Relaxed structures from a DFT study of a vacancy of Te in free-standing monolayer 2H-MoTe2

They can include metastable forms and reference structures, such as a clean host or a free molecule. Learned potentials proposed many of the starting structures, and made any amorphous part.

A slab (Mo36Te71, charge +1, net moment 3 μB), relaxed in r2SCAN+rVV10:
107
Lattice="21.2375 0 0 -10.6187 18.3922 0 0 0 20" pbc="T T F"
Te 7.183 1.946 8.119
Te 17.74 2.078 8.134
Te -1.793 5.196 8.123
Te 3.506 8.314 8.121
Te -8.786 17.307 8.123
Te 8.899 17.39 8.134
Te 3.609 1.852 8.181
Te 10.643 2.035 8.219
Te 14.172 2.056 8.189
Te 8.768 5.077 8.211
Te 12.352 5.108 8.197
Te 15.91 5.106 8.231
Te 1.638 5.266 8.181
Te 7.01 8.12 8.211
Te 10.57 8.147 8.216
Te -3.57 8.202 8.207
Te 14.126 8.168 8.199
Te -0.025 8.288 8.193
Te -5.325 11.231 8.2
Te 8.829 11.209 8.197
Te 12.366 11.215 8.199
Te -1.782 11.273 8.195
Te 1.765 11.311 8.198
Te 5.313 11.265 8.22
Te -7.071 14.265 8.207
Te -3.518 14.278 8.195
Te 0.03 14.323 8.202
Te 3.569 14.339 8.192
Te 7.096 14.311 8.19
Te 10.607 14.291 8.231
Te -5.224 17.293 8.192
Te -1.711 17.331 8.197
Te 1.814 17.379 8.192
Te 5.093 4.985 8.313
Te 5.385 17.415 8.255
Mo 14.171 0.037 9.999
Mo 17.85 0.088 9.998
Te 0.416 2.284 9.998
Mo 5.474 2.76 9.999
Mo 8.824 3.026 10
Mo 15.954 3.025 9.998
Mo 12.411 3.076 9.999
Mo 19.235 3.283 9.998
Mo 3.005 3.779 10.001
Mo 6.976 6.072 10
Mo 10.56 6.09 10
Mo 14.113 6.133 9.999
Mo -3.533 6.156 9.999
Mo -0.155 6.273 10
Mo 3.357 6.427 10
Mo -1.795 9.248 10
Mo 5.263 9.195 10.001
Mo 8.784 9.166 10
Mo 12.357 9.178 9.999
Mo 15.894 9.198 9.999
Mo 1.777 9.277 10.001
Mo 10.597 12.221 9.999
Mo 14.142 12.231 9.999
Mo -3.55 12.256 10
Mo -0.009 12.291 10
Mo 3.537 12.31 10
Mo 7.099 12.276 9.999
Mo -8.825 15.32 9.998
Mo -5.277 15.279 9.999
Mo -1.749 15.305 10
Mo 1.807 15.349 9.999
Mo 5.348 15.32 9.999
Mo 8.827 15.369 9.998
Mo 10.689 18.083 9.998
Mo -7.034 18.188 9.999
Mo -3.466 18.359 9.999
Mo 0.041 18.366 9.999
Te 5.093 4.985 11.687
Te 5.386 17.415 11.743
Te 3.61 1.851 11.819
Te 10.643 2.035 11.779
Te 14.173 2.056 11.807
Te 8.769 5.077 11.789
Te 12.353 5.108 11.801
Te 15.911 5.105 11.766
Te 1.638 5.266 11.82
Te 7.011 8.121 11.79
Te 10.571 8.147 11.783
Te -3.57 8.201 11.792
Te 14.125 8.168 11.8
Te -0.025 8.288 11.808
Te -5.326 11.231 11.799
Te 8.83 11.21 11.802
Te 12.366 11.215 11.8
Te -1.783 11.273 11.805
Te 1.765 11.312 11.803
Te 5.314 11.266 11.78
Te -7.072 14.266 11.791
Te -3.518 14.279 11.804
Te 0.03 14.323 11.798
Te 3.569 14.34 11.807
Te 7.097 14.312 11.808
Te 10.606 14.292 11.766
Te -5.224 17.293 11.807
Te -1.711 17.331 11.802
Te 1.814 17.38 11.806
Te 7.182 1.946 11.88
Te 17.74 2.078 11.862
Te -1.793 5.195 11.875
Te 3.506 8.313 11.881
Te -8.787 17.308 11.874
Te 8.899 17.39 11.862

A slab (Mo36Te71, charge +1, net moment 3 μB), relaxed in HSE06:
107
Lattice="21.0747 0 0 -10.5374 18.2512 0 0 0 20" pbc="T T F"
Te 7.137 1.929 8.127
Te 17.609 2.066 8.136
Te -1.783 5.171 8.137
Te 3.483 8.258 8.127
Te -8.707 17.164 8.137
Te 8.838 17.258 8.136
Te 3.594 1.83 8.197
Te 10.57 2.021 8.232
Te 14.069 2.04 8.195
Te 8.704 5.04 8.217
Te 12.26 5.072 8.203
Te 15.787 5.065 8.244
Te 1.625 5.239 8.197
Te -3.539 8.147 8.214
Te 6.96 8.06 8.217
Te 10.494 8.087 8.226
Te 14.021 8.108 8.206
Te -0.02 8.239 8.199
Te -5.279 11.147 8.21
Te 8.767 11.123 8.203
Te 12.276 11.131 8.206
Te -1.763 11.193 8.2
Te 1.757 11.232 8.202
Te 5.279 11.185 8.232
Te -7.008 14.155 8.214
Te -3.482 14.169 8.2
Te 0.038 14.217 8.213
Te 3.548 14.234 8.197
Te 7.045 14.206 8.195
Te 10.524 14.181 8.244
Te -5.169 17.156 8.199
Te -1.688 17.199 8.202
Te 1.807 17.249 8.197
Te 5.053 4.945 8.321
Te 5.356 17.288 8.274
Mo 14.06 0.044 10.001
Mo 17.735 0.1 10.002
Te 0.425 2.274 10.001
Mo 5.442 2.736 10
Mo 8.761 3.007 10
Mo 15.834 2.995 10.001
Mo 12.328 3.059 10
Mo 19.082 3.256 10.002
Mo 2.985 3.751 10
Mo 6.929 6.028 10
Mo 10.482 6.043 10
Mo -3.514 6.119 10.001
Mo 14.002 6.089 10
Mo -0.157 6.244 10.001
Mo 3.335 6.387 10
Mo 5.229 9.126 10
Mo 8.718 9.098 10
Mo 12.268 9.111 10
Mo 15.776 9.13 10
Mo -1.776 9.189 10
Mo 1.77 9.218 10
Mo 10.518 12.123 10
Mo 14.038 12.139 10
Mo -3.514 12.167 10
Mo -0.002 12.198 10
Mo 3.511 12.224 10
Mo 7.057 12.189 10
Mo -8.752 15.191 10.001
Mo -5.224 15.16 10
Mo -1.73 15.192 10
Mo 1.805 15.238 10
Mo 5.312 15.197 10.001
Mo 8.754 15.257 10.001
Mo 10.604 17.939 10.002
Mo -6.965 18.035 10.001
Mo -3.426 18.217 10
Mo 0.048 18.221 10
Te 5.053 4.945 11.679
Te 5.355 17.287 11.728
Te 3.594 1.83 11.804
Te 10.57 2.021 11.768
Te 14.068 2.04 11.807
Te 8.704 5.04 11.783
Te 12.26 5.072 11.798
Te 15.786 5.066 11.757
Te 1.626 5.239 11.804
Te -3.539 8.147 11.787
Te 6.96 8.06 11.783
Te 10.494 8.087 11.774
Te 14.021 8.108 11.795
Te -0.02 8.239 11.802
Te -5.279 11.147 11.791
Te 8.766 11.123 11.798
Te 12.276 11.13 11.795
Te -1.763 11.193 11.8
Te 1.757 11.232 11.798
Te 5.279 11.185 11.768
Te -7.007 14.155 11.787
Te -3.481 14.169 11.8
Te 0.038 14.217 11.787
Te 3.547 14.234 11.804
Te 7.045 14.205 11.807
Te 10.524 14.18 11.758
Te -5.168 17.156 11.802
Te -1.687 17.199 11.798
Te 1.807 17.248 11.804
Te 7.137 1.929 11.873
Te 17.608 2.067 11.868
Te -1.783 5.172 11.866
Te 3.483 8.258 11.873
Te -8.706 17.163 11.866
Te 8.837 17.258 11.868

A slab (Mo36Te71, charge +1, net moment 1 μB), relaxed in HSE06:
107
Lattice="21.0747 0 0 -10.5374 18.2512 0 0 0 20" pbc="T T F"
Te 7.131 1.931 8.126
Te 17.624 2.063 8.136
Te -1.783 5.177 8.109
Te 3.476 8.255 8.129
Te -8.711 17.16 8.139
Te 8.844 17.25 8.125
Te 3.584 1.83 8.194
Te 10.575 2.023 8.245
Te 14.071 2.034 8.179
Te 8.704 5.038 8.215
Te 12.268 5.07 8.193
Te 1.613 5.223 8.194
Te 6.956 8.056 8.214
Te 10.498 8.082 8.236
Te 14.026 8.107 8.201
Te -3.537 8.168 8.181
Te -0.025 8.239 8.201
Te -5.282 11.149 8.219
Te 8.765 11.118 8.2
Te 12.275 11.128 8.198
Te -1.762 11.196 8.202
Te 1.758 11.235 8.194
Te 5.277 11.183 8.238
Te -7.008 14.152 8.209
Te -3.483 14.173 8.194
Te 0.038 14.22 8.219
Te 3.549 14.235 8.193
Te 7.045 14.202 8.189
Te -5.172 17.155 8.204
Te -1.69 17.201 8.199
Te 1.805 17.247 8.189
Te 5.045 4.946 8.326
Te 15.817 5.063 8.293
Te 10.523 14.175 8.251
Te 5.362 17.294 8.292
Mo 14.041 0.053 10
Mo 17.771 0.108 10
Te 0.391 2.268 10
Mo 5.431 2.733 10
Mo 15.844 2.927 10
Mo 8.753 3.012 10
Mo 12.353 3.066 10
Mo 19.068 3.321 10
Mo 2.971 3.746 10
Mo 6.93 6.029 10
Mo 10.489 6.027 10
Mo 13.985 6.099 10
Mo -3.439 6.194 10
Mo -0.175 6.246 10
Mo 3.314 6.381 10
Mo 5.226 9.117 10
Mo 8.71 9.095 10
Mo 12.281 9.119 10
Mo 15.791 9.115 10
Mo -1.801 9.182 10
Mo 1.767 9.23 10
Mo 10.519 12.109 10
Mo 14.025 12.14 9.999
Mo -3.51 12.177 9.999
Mo 0.004 12.194 9.999
Mo 3.503 12.228 10
Mo 7.062 12.19 10
Mo -8.744 15.187 10
Mo -5.226 15.151 10
Mo -1.739 15.196 9.999
Mo 1.813 15.245 9.999
Mo 5.315 15.186 10
Mo 8.746 15.257 10
Mo 10.595 17.936 10
Mo -6.971 18.041 10
Mo -3.424 18.22 10
Mo 0.05 18.209 10
Te 5.045 4.946 11.675
Te 15.817 5.063 11.707
Te 10.523 14.175 11.748
Te 5.362 17.294 11.708
Te 3.584 1.829 11.807
Te 10.575 2.022 11.754
Te 14.071 2.034 11.82
Te 8.704 5.038 11.785
Te 12.268 5.07 11.806
Te 1.613 5.224 11.807
Te 6.957 8.057 11.786
Te 10.498 8.082 11.764
Te 14.026 8.107 11.798
Te -3.537 8.169 11.818
Te -0.025 8.24 11.799
Te -5.282 11.149 11.78
Te 8.765 11.118 11.799
Te 12.275 11.128 11.801
Te -1.762 11.196 11.797
Te 1.758 11.235 11.805
Te 5.277 11.183 11.761
Te -7.008 14.152 11.79
Te -3.483 14.173 11.805
Te 0.038 14.22 11.78
Te 3.549 14.235 11.806
Te 7.045 14.202 11.81
Te -5.172 17.155 11.796
Te -1.69 17.2 11.8
Te 1.805 17.247 11.81
Te 7.131 1.931 11.873
Te 17.623 2.063 11.864
Te -1.783 5.177 11.891
Te 3.476 8.256 11.871
Te -8.711 17.16 11.861
Te 8.844 17.25 11.875

A slab (Mo36Te71, charge -1, net moment 1 μB), relaxed in r2SCAN+rVV10:
107
Lattice="21.2375 0 0 -10.6187 18.3922 0 0 0 20" pbc="T T F"
Te 0 2.073 8.078
Te 3.565 2.047 8.2
Te 17.673 2.047 8.2
Te -1.78 5.1 8.235
Te 1.78 5.099 8.236
Te -8.882 17.386 8.249
Te 8.883 17.386 8.249
Te 7.087 2.045 8.302
Te 10.619 2.045 8.321
Te 14.151 2.045 8.302
Te 5.314 5.109 8.298
Te 8.852 5.111 8.326
Te 12.386 5.111 8.326
Te 15.924 5.109 8.298
Te -3.543 8.174 8.306
Te 0 8.177 8.284
Te 3.543 8.174 8.306
Te 7.081 8.177 8.333
Te 10.619 8.178 8.339
Te 14.157 8.177 8.332
Te -5.314 11.242 8.329
Te -1.772 11.239 8.315
Te 1.772 11.239 8.315
Te 5.315 11.242 8.329
Te 8.851 11.245 8.335
Te 12.386 11.245 8.335
Te -7.089 14.311 8.31
Te -3.54 14.301 8.313
Te 0 14.302 8.316
Te 3.54 14.301 8.313
Te 7.089 14.311 8.31
Te 10.619 14.312 8.309
Te -5.304 17.364 8.284
Te -1.766 17.368 8.309
Te 1.767 17.368 8.309
Te 5.305 17.364 8.284
Mo 1.739 2.969 9.926
Mo 19.498 2.97 9.926
Mo 3.514 0.024 10.029
Mo 17.724 0.025 10.029
Mo 0.001 0.17 9.969
Mo 0 6.104 10.037
Mo 7.073 0.001 10.09
Mo 14.165 0.001 10.09
Mo 5.282 3.051 10.069
Mo 8.843 3.063 10.112
Mo 12.394 3.063 10.112
Mo 15.955 3.051 10.069
Mo -3.529 6.11 10.072
Mo 3.53 6.11 10.072
Mo 7.074 6.122 10.113
Mo 10.619 6.129 10.126
Mo 14.163 6.122 10.113
Mo -5.301 9.192 10.117
Mo -1.765 9.185 10.096
Mo 1.765 9.185 10.096
Mo 5.301 9.192 10.117
Mo 8.848 9.2 10.13
Mo 12.39 9.2 10.13
Mo -7.083 12.277 10.12
Mo -3.538 12.263 10.113
Mo 0 12.258 10.109
Mo 3.538 12.263 10.113
Mo 7.083 12.277 10.12
Mo 10.619 12.28 10.122
Mo -5.315 15.334 10.095
Mo -1.772 15.328 10.106
Mo 1.772 15.328 10.106
Mo 5.316 15.334 10.095
Mo -8.864 15.364 10.084
Mo 8.864 15.364 10.084
Mo 0 18.389 10.107
Te 3.426 2.035 11.832
Te 17.812 2.035 11.832
Te -1.717 4.968 11.793
Te 1.717 4.967 11.793
Te -8.919 17.508 11.821
Te 8.92 17.508 11.821
Te 7.04 2.042 11.883
Te 10.619 2.039 11.902
Te 14.198 2.042 11.883
Te 5.276 5.083 11.879
Te 8.839 5.101 11.912
Te 12.399 5.101 11.912
Te 15.962 5.083 11.878
Te -3.517 8.135 11.889
Te 0 8.118 11.868
Te 3.517 8.135 11.889
Te 7.067 8.166 11.912
Te 10.619 8.174 11.922
Te 14.171 8.165 11.912
Te -5.308 11.243 11.907
Te -1.767 11.223 11.898
Te 1.767 11.223 11.898
Te 5.308 11.243 11.907
Te 8.849 11.256 11.917
Te 12.389 11.256 11.917
Te -7.1 14.35 11.893
Te -3.55 14.315 11.897
Te 0 14.305 11.898
Te 3.55 14.315 11.897
Te 7.1 14.35 11.893
Te 10.619 14.355 11.894
Te -5.355 17.399 11.858
Te -1.783 17.375 11.894
Te 1.783 17.375 11.894
Te 5.356 17.399 11.858

A slab (Mo36Te71, charge -1, net moment 3 μB), relaxed in r2SCAN+rVV10:
107
Lattice="21.2375 0 0 -10.6187 18.3922 0 0 0 20" pbc="T T F"
Te 3.59 2.035 8.141
Te 17.649 2.035 8.142
Te -1.785 5.162 8.141
Te 1.788 5.162 8.141
Te -8.814 17.332 8.141
Te 8.814 17.333 8.141
Te 7.099 2.042 8.239
Te 14.14 2.042 8.24
Te -3.546 8.194 8.24
Te 3.548 8.194 8.24
Te -7.067 14.289 8.24
Te 7.067 14.288 8.24
Te 0.001 2.047 8.267
Te 10.62 2.043 8.275
Te 5.309 5.108 8.266
Te 8.853 5.111 8.265
Te 12.387 5.111 8.264
Te 15.931 5.109 8.266
Te 0.001 8.191 8.251
Te 7.082 8.176 8.263
Te 10.62 8.175 8.285
Te 14.157 8.177 8.264
Te -5.308 11.241 8.276
Te 1.77 11.25 8.251
Te 5.308 11.24 8.276
Te 8.849 11.237 8.265
Te 12.389 11.237 8.265
Te -1.769 11.25 8.252
Te -3.532 14.302 8.251
Te 0 14.307 8.27
Te 3.532 14.301 8.251
Te 10.618 14.307 8.265
Te -5.299 17.364 8.253
Te -1.762 17.367 8.252
Te 1.764 17.367 8.252
Te 5.3 17.363 8.253
Mo 1.863 3.124 9.887
Mo 19.377 3.123 9.887
Mo 10.619 18.286 9.888
Mo 3.503 0.022 9.99
Mo 7.094 0.009 10.039
Mo 14.144 0.009 10.04
Mo 17.734 0.022 9.99
Mo 5.301 3.022 10.018
Mo 15.939 3.023 10.018
Mo -3.496 6.146 10.018
Mo 0.001 6.094 9.989
Mo 3.499 6.145 10.018
Mo -1.783 9.208 10.04
Mo 1.785 9.208 10.04
Mo -5.307 15.308 10.04
Mo 5.307 15.308 10.04
Mo -8.816 15.358 10.018
Mo 8.816 15.358 10.018
Mo 8.84 3.068 10.058
Mo 12.4 3.069 10.058
Mo 7.087 6.136 10.054
Mo 10.62 6.12 10.067
Mo 14.153 6.136 10.054
Mo 5.308 9.184 10.058
Mo 8.84 9.202 10.067
Mo 12.4 9.201 10.067
Mo 15.931 9.186 10.058
Mo -3.526 12.271 10.057
Mo 0 12.254 10.054
Mo 3.526 12.27 10.057
Mo 7.087 12.268 10.058
Mo 10.618 12.254 10.055
Mo 14.151 12.269 10.058
Mo -1.779 15.332 10.054
Mo 1.779 15.332 10.054
Mo 0.001 18.379 10.056
Te 3.46 2.048 11.789
Te 7.057 2.042 11.84
Te 10.62 2.041 11.842
Te 14.183 2.042 11.841
Te 17.779 2.048 11.79
Te -1.73 5.043 11.79
Te 1.733 5.044 11.791
Te 5.275 5.089 11.797
Te 15.965 5.089 11.797
Te 0.001 8.14 11.795
Te -3.525 8.157 11.84
Te 3.526 8.157 11.84
Te -5.306 11.242 11.842
Te 5.306 11.24 11.841
Te -7.088 14.326 11.841
Te 0 14.307 11.839
Te 7.088 14.325 11.841
Te 10.618 14.348 11.797
Te -8.89 17.438 11.791
Te -5.342 17.389 11.794
Te -1.778 17.373 11.849
Te 1.779 17.373 11.849
Te 5.343 17.388 11.794
Te 8.89 17.439 11.791
Te 8.84 5.106 11.858
Te 12.4 5.105 11.858
Te 7.072 8.168 11.859
Te 10.62 8.175 11.852
Te 14.168 8.168 11.859
Te -1.767 11.234 11.85
Te 1.767 11.233 11.851
Te 8.85 11.25 11.858
Te 12.387 11.25 11.858
Te -3.545 14.312 11.851
Te 3.545 14.311 11.851

A slab (Mo36Te71, charge -1, net moment 3 μB), relaxed in HSE06:
107
Lattice="21.0747 0 0 -10.5374 18.2512 0 0 0 20" pbc="T T F"
Te 3.565 2.016 8.153
Te 7.046 2.023 8.245
Te 14.029 2.024 8.245
Te 17.51 2.016 8.153
Te -1.771 5.123 8.153
Te 1.772 5.123 8.153
Te -3.518 8.133 8.245
Te 3.518 8.133 8.245
Te -7.01 14.181 8.245
Te 7.01 14.181 8.245
Te -8.743 17.199 8.152
Te 8.744 17.199 8.152
Te 0 2.029 8.272
Te 10.537 2.027 8.283
Te 5.265 5.068 8.276
Te 8.783 5.071 8.266
Te 12.292 5.071 8.266
Te 15.81 5.068 8.277
Te 0 8.125 8.266
Te 7.026 8.114 8.266
Te 10.537 8.113 8.288
Te 14.049 8.114 8.266
Te -5.267 11.155 8.283
Te -1.755 11.164 8.259
Te 1.755 11.164 8.259
Te 5.267 11.155 8.283
Te 8.78 11.153 8.266
Te 12.295 11.153 8.266
Te -3.504 14.192 8.259
Te 0 14.196 8.279
Te 3.504 14.192 8.259
Te 10.537 14.201 8.276
Te -5.257 17.231 8.267
Te -1.749 17.233 8.259
Te 1.749 17.233 8.259
Te 5.257 17.231 8.266
Mo 1.853 3.099 9.896
Mo 19.222 3.099 9.896
Mo 10.537 18.14 9.896
Mo 3.478 0.02 9.998
Mo 7.046 0.009 10.042
Mo 14.029 0.009 10.042
Mo 17.597 0.021 9.998
Mo 5.265 2.995 10.02
Mo 15.81 2.994 10.02
Mo 0 6.045 9.998
Mo -3.469 6.105 10.02
Mo 3.469 6.105 10.02
Mo -1.774 9.14 10.042
Mo 1.774 9.14 10.042
Mo -8.741 15.238 10.019
Mo -5.265 15.188 10.042
Mo 5.265 15.188 10.042
Mo 8.742 15.239 10.019
Mo 8.769 3.047 10.055
Mo 12.306 3.047 10.055
Mo 7.035 6.09 10.05
Mo 10.537 6.071 10.061
Mo 14.04 6.09 10.051
Mo 5.266 9.114 10.055
Mo 8.77 9.133 10.061
Mo 12.305 9.133 10.061
Mo 15.809 9.114 10.055
Mo -3.498 12.177 10.056
Mo 0 12.159 10.055
Mo 3.498 12.177 10.056
Mo 7.034 12.177 10.055
Mo 10.537 12.157 10.05
Mo 14.04 12.177 10.055
Mo -1.765 15.215 10.055
Mo 1.765 15.215 10.055
Mo 0 18.235 10.056
Te 3.444 2.032 11.791
Te 7.007 2.026 11.836
Te 10.537 2.027 11.831
Te 14.068 2.026 11.836
Te 17.631 2.032 11.791
Te -1.725 5.009 11.791
Te 1.725 5.01 11.791
Te 5.235 5.051 11.786
Te 8.772 5.068 11.847
Te 12.302 5.068 11.848
Te 15.839 5.051 11.786
Te -3.501 8.098 11.836
Te 0 8.081 11.789
Te 3.501 8.098 11.836
Te 7.018 8.107 11.848
Te 10.537 8.113 11.837
Te 14.057 8.106 11.848
Te -1.754 11.149 11.845
Te 1.754 11.149 11.845
Te -5.267 11.155 11.831
Te 5.267 11.155 11.83
Te 8.783 11.163 11.847
Te 12.292 11.163 11.847
Te -7.031 14.213 11.836
Te -3.516 14.201 11.845
Te 0 14.196 11.833
Te 3.516 14.201 11.845
Te 7.031 14.214 11.835
Te 10.537 14.235 11.785
Te -1.762 17.239 11.845
Te 1.762 17.239 11.845
Te -8.818 17.296 11.791
Te -5.296 17.254 11.789
Te 5.296 17.254 11.789
Te 8.818 17.296 11.791

A slab (Mo36Te71, charge -1, net moment 1 μB), relaxed in HSE06:
107
Lattice="21.0747 0 0 -10.5374 18.2512 0 0 0 20" pbc="T T F"
Te -0.02 2.016 8.11
Te 3.503 2.042 8.222
Te 17.55 2.032 8.217
Te -1.769 5.098 8.186
Te 1.763 5.053 8.223
Te -8.763 17.212 8.187
Te 8.779 17.224 8.217
Te 7.023 2.032 8.294
Te 10.534 2.03 8.317
Te 14.043 2.027 8.29
Te 5.268 5.069 8.296
Te 8.78 5.07 8.317
Te 12.292 5.07 8.316
Te 15.805 5.073 8.29
Te -3.517 8.12 8.289
Te 0.003 8.12 8.28
Te 3.515 8.107 8.294
Te 7.025 8.11 8.317
Te 10.536 8.111 8.325
Te 14.048 8.114 8.31
Te 5.269 11.149 8.317
Te -5.268 11.153 8.312
Te -1.755 11.159 8.297
Te 1.759 11.157 8.3
Te 8.781 11.152 8.316
Te 12.295 11.151 8.31
Te -7.02 14.187 8.289
Te -3.507 14.193 8.297
Te 0.001 14.196 8.307
Te 3.51 14.192 8.302
Te 7.021 14.189 8.291
Te 10.539 14.193 8.29
Te -5.259 17.235 8.28
Te -1.752 17.237 8.3
Te 1.752 17.237 8.302
Te 5.26 17.232 8.277
Mo 0.055 0.034 9.913
Mo 1.666 2.988 9.942
Mo -1.699 3.073 9.913
Mo 3.48 0.016 10.016
Mo 17.578 0.009 10.024
Mo -0.003 6.047 10.016
Mo 7.023 0.004 10.076
Mo 14.053 0.001 10.077
Mo 5.238 3.032 10.06
Mo 8.768 3.041 10.097
Mo 12.302 3.039 10.096
Mo 15.821 3.035 10.052
Mo -3.482 6.073 10.051
Mo 3.489 6.061 10.06
Mo 7.018 6.079 10.097
Mo 10.536 6.08 10.106
Mo 14.057 6.087 10.091
Mo -5.264 9.12 10.092
Mo -1.757 9.124 10.073
Mo 1.759 9.121 10.076
Mo 5.261 9.114 10.097
Mo 8.777 9.126 10.107
Mo 12.298 9.128 10.104
Mo -7.028 12.174 10.092
Mo -3.507 12.17 10.09
Mo 0 12.163 10.089
Mo 3.508 12.168 10.094
Mo 7.026 12.176 10.096
Mo 10.544 12.172 10.091
Mo -8.775 15.241 10.051
Mo -5.27 15.209 10.073
Mo -1.76 15.211 10.089
Mo 1.759 15.211 10.091
Mo 5.272 15.211 10.077
Mo 8.783 15.225 10.052
Mo -0.002 18.246 10.094
Te 3.382 2.025 11.8
Te 17.687 2.048 11.777
Te -1.697 4.985 11.811
Te 1.688 4.957 11.799
Te 15.843 5.053 11.845
Te 0 8.063 11.83
Te 10.542 14.235 11.846
Te -8.824 17.331 11.811
Te -5.31 17.261 11.83
Te 5.308 17.259 11.842
Te 8.861 17.335 11.777
Te 6.982 2.027 11.865
Te 10.536 2.026 11.877
Te 14.088 2.027 11.864
Te 5.233 5.049 11.858
Te 8.77 5.064 11.888
Te 12.307 5.065 11.883
Te -3.493 8.081 11.859
Te 3.49 8.075 11.865
Te 7.015 8.105 11.888
Te 10.539 8.112 11.89
Te 14.061 8.107 11.885
Te -1.754 11.141 11.872
Te 1.753 11.14 11.873
Te -5.266 11.155 11.874
Te 5.266 11.152 11.877
Te 8.784 11.168 11.883
Te 12.295 11.165 11.885
Te -7.042 14.227 11.859
Te -3.522 14.203 11.872
Te -0.001 14.195 11.872
Te 3.522 14.203 11.874
Te 7.044 14.228 11.864
Te -1.769 17.241 11.874
Te 1.768 17.242 11.874

A slab (Mo36Te71, charge -2, net moment 2 μB), relaxed in r2SCAN+rVV10:
107
Lattice="21.2375 0 0 -10.6187 18.3922 0 0 0 20" pbc="T T F"
Te 0.001 2.044 8.084
Te 3.555 2.043 8.21
Te 17.686 2.043 8.212
Te -1.775 5.122 8.212
Te 1.776 5.122 8.212
Te -8.839 17.359 8.21
Te 8.84 17.359 8.21
Te 7.085 2.042 8.299
Te 10.62 2.044 8.323
Te 14.155 2.043 8.3
Te 5.309 5.109 8.294
Te 8.849 5.109 8.328
Te 12.389 5.109 8.328
Te 15.93 5.109 8.294
Te -3.54 8.18 8.301
Te 0.001 8.197 8.273
Te 3.541 8.18 8.3
Te 7.079 8.175 8.328
Te 10.619 8.175 8.337
Te 14.16 8.175 8.328
Te -5.309 11.24 8.323
Te -1.77 11.249 8.307
Te 1.77 11.249 8.307
Te 5.309 11.24 8.323
Te 8.848 11.241 8.328
Te 12.389 11.241 8.328
Te -7.074 14.302 8.3
Te -3.532 14.301 8.306
Te 0 14.306 8.311
Te 3.533 14.301 8.306
Te 7.074 14.302 8.3
Te 10.619 14.308 8.294
Te -5.289 17.359 8.272
Te -1.762 17.367 8.306
Te 1.763 17.368 8.307
Te 5.29 17.36 8.272
Mo 0.001 0.062 9.91
Mo -1.712 3.034 9.913
Mo 1.716 3.033 9.912
Mo 3.54 0.001 10.021
Mo 17.699 0.002 10.022
Mo 0 6.13 10.023
Mo 5.287 3.054 10.063
Mo 8.843 3.059 10.111
Mo 12.397 3.059 10.112
Mo 15.953 3.056 10.064
Mo -3.518 6.116 10.064
Mo 3.519 6.116 10.063
Mo 7.068 6.125 10.109
Mo 10.619 6.128 10.125
Mo 14.171 6.124 10.11
Mo -5.299 9.194 10.112
Mo -1.763 9.2 10.087
Mo 1.764 9.2 10.087
Mo 5.3 9.193 10.112
Mo 8.847 9.199 10.125
Mo 12.392 9.199 10.125
Mo -7.077 12.272 10.111
Mo -3.534 12.265 10.107
Mo 0 12.264 10.103
Mo 3.534 12.265 10.107
Mo 7.077 12.271 10.111
Mo 10.619 12.276 10.109
Mo -5.303 15.33 10.086
Mo -1.768 15.327 10.103
Mo 1.769 15.327 10.103
Mo 5.303 15.331 10.087
Mo -8.85 15.354 10.063
Mo 8.851 15.354 10.063
Mo -3.539 18.386 10.086
Mo 0 18.386 10.107
Mo 3.541 18.386 10.087
Te 3.404 2.042 11.799
Te 17.836 2.043 11.799
Te -1.7 4.992 11.8
Te 1.7 4.991 11.799
Te -8.915 17.491 11.798
Te 8.916 17.491 11.798
Te 7.035 2.038 11.878
Te 10.62 2.039 11.9
Te 14.205 2.039 11.879
Te 5.265 5.083 11.869
Te 8.834 5.1 11.906
Te 12.404 5.1 11.907
Te 15.974 5.084 11.871
Te -3.512 8.139 11.879
Te 0 8.133 11.857
Te 3.513 8.138 11.879
Te 7.065 8.167 11.907
Te 10.619 8.175 11.916
Te 14.174 8.166 11.907
Te -5.305 11.243 11.9
Te -1.766 11.23 11.894
Te 1.766 11.23 11.894
Te 5.305 11.242 11.9
Te 8.849 11.258 11.907
Te 12.389 11.258 11.906
Te -7.096 14.348 11.879
Te -3.547 14.314 11.893
Te 0 14.307 11.897
Te 3.547 14.314 11.894
Te 7.097 14.347 11.878
Te 10.619 14.359 11.869
Te -5.345 17.391 11.856
Te -1.781 17.373 11.893
Te 1.782 17.373 11.893
Te 5.346 17.392 11.857
